Relaxed surfaces of ZrVGe (I4/mmm)

Miller indices refer to the conventional cell with roughly a = 3.7 Å, c = 14.3 Å. A slab's termination, or an adsorbate's site, needn't be the most stable one. Unless it was free, the lattice is the bulk crystal's, which may come from another functional.

A (001) slab with N added as an adsorbate (Ge8NV8Zr8), relaxed in RPBE with the first 16 atoms held:
25
Lattice="3.7759 3.7759 0 -3.7759 3.7759 0 0 0 27.4745" pbc="T T F"
Zr 0 0 6.505
Zr 0 3.776 6.505
Ge -1.888 1.888 6.969
Ge 1.888 1.888 6.969
V 0 1.888 8.839
V -1.888 3.776 8.839
V 1.888 3.776 8.839
V 0 5.664 8.839
Ge -1.888 1.888 10.703
Ge 1.888 1.888 10.703
Zr 0 0 11.382
Zr 0 3.776 11.382
Zr -1.888 1.888 13.593
Zr 1.888 1.888 13.593
Ge 0 0 14.272
Ge 0 3.776 14.272
V -1.856 3.776 16.129
V 1.857 3.776 16.141
V -0.043 1.895 16.152
V -0.043 5.657 16.152
Ge -3.628 3.776 17.9
Ge -0.097 3.776 18.017
Zr 1.967 2.12 18.676
Zr 1.967 5.432 18.676
N 2.848 3.776 19.618

A (001) slab with N added as an adsorbate (Ge8NV8Zr8), relaxed in RPBE with the first 16 atoms held:
25
Lattice="3.7759 3.7759 0 -3.7759 3.7759 0 0 0 27.4745" pbc="T T F"
Zr 0 0 6.505
Zr 0 3.776 6.505
Ge -1.888 1.888 6.969
Ge 1.888 1.888 6.969
V 0 1.888 8.839
V -1.888 3.776 8.839
V 1.888 3.776 8.839
V 0 5.664 8.839
Ge -1.888 1.888 10.703
Ge 1.888 1.888 10.703
Zr 0 0 11.382
Zr 0 3.776 11.382
Zr -1.888 1.888 13.593
Zr 1.888 1.888 13.593
Ge 0 0 14.272
Ge 0 3.776 14.272
V 0.169 1.889 16.148
V 1.888 4.001 16.072
V -0.169 5.665 16.148
V -1.888 3.625 16.182
Ge 0.184 3.776 17.97
Ge 3.592 3.776 17.97
Zr -1.888 2.163 18.84
Zr -1.888 5.372 18.876
N -1.888 3.765 20.027
